Relaxed surfaces of GaGe2Sc3Co3 (P-62m)

Miller indices refer to the conventional cell with roughly a = 6.8 Å, c = 3.5 Å. A slab's termination, or an adsorbate's site, needn't be the most stable one. Unless it was free, the lattice is the bulk crystal's, which may come from another functional.

A (10-11) slab (24 Co, 8 Ga, 16 Ge and 24 Sc atoms, net moment 0.8 μB), relaxed in r2SCAN with the first 26 atoms held:
72
Lattice="7.618 0 0 1.8207 11.813 0 0 0 27.3942" pbc="T T F"
Ge 4.895 2.276 11.632
Ge 1.996 8.183 11.632
Ga 1.068 4.121 12.149
Ga 5.787 10.028 12.149
Sc 2.303 1.66 12.165
Sc 7.022 7.566 12.165
Ge 0.175 0.054 12.686
Ge 4.895 5.96 12.686
Co 7.056 2.48 12.95
Co 4.158 8.386 12.95
Sc 5.201 0.295 13.464
Sc 2.303 6.202 13.464
Co 7.056 5.09 13.697
Co 4.158 10.997 13.697
Sc 4.469 3.597 13.982
Sc 1.57 9.503 13.982
Co 1.577 3.456 14.476
Co 6.297 9.362 14.476
Ge 3.074 1.383 14.756
Ge 7.793 7.289 14.756
Sc 0.482 0.766 15.289
Ga 6.865 3.228 15.273
Sc 5.201 6.673 15.289
Ga 3.967 9.134 15.273
Ge 3.074 5.067 15.81
Ge 7.793 10.973 15.81
Co 6.082 0.874 7.911
Sc 8.118 5.216 8.04
Sc 5.318 11.255 8.041
Ge 6.668 3.125 8.277
Ge 3.883 9.097 8.411
Co 2.36 11.084 8.525
Co 5.243 5.154 8.564
Sc 4.111 2.603 9.106
Ga 2.918 5.082 9.073
Sc 1.393 8.302 9.063
Ga 7.71 10.689 9.11
Ge 1.923 1.109 9.331
Ge 6.691 7.008 9.335
Co 1.255 3.423 9.823
Co 5.951 9.284 9.848
Sc 6.997 1.197 10.349
Sc 4.16 7.16 10.369
Co 4.187 0.083 10.541
Co 1.236 5.984 10.571
Sc 6.306 4.514 10.823
Sc 3.405 10.431 10.844
Co 3.402 4.347 11.379
Co 8.123 10.218 11.43
Co 5.263 1.557 15.962
Co 2.331 7.486 16.069
Sc 8.053 5.31 16.64
Sc 5.176 11.227 16.602
Co 2.365 10.152 16.826
Co 5.221 4.182 16.856
Sc 2.643 2.756 17.064
Sc 7.327 8.619 17.055
Co 7.393 2.606 17.572
Co 4.428 8.53 17.611
Ge 1.183 0.66 18.112
Ge 5.852 6.541 18.092
Ga 5.15 2.112 18.289
Sc 3.292 5.82 18.361
Ga 2.093 8.314 18.389
Sc 8.156 11.483 18.386
Co 8.215 6.508 18.875
Co 3.472 0.598 18.975
Ge 6.014 10.025 19.017
Ge 1.206 4.131 19.176
Co 3.37 3.14 19.445
Sc 6.192 4.287 19.399
Sc 3.509 10.277 19.467
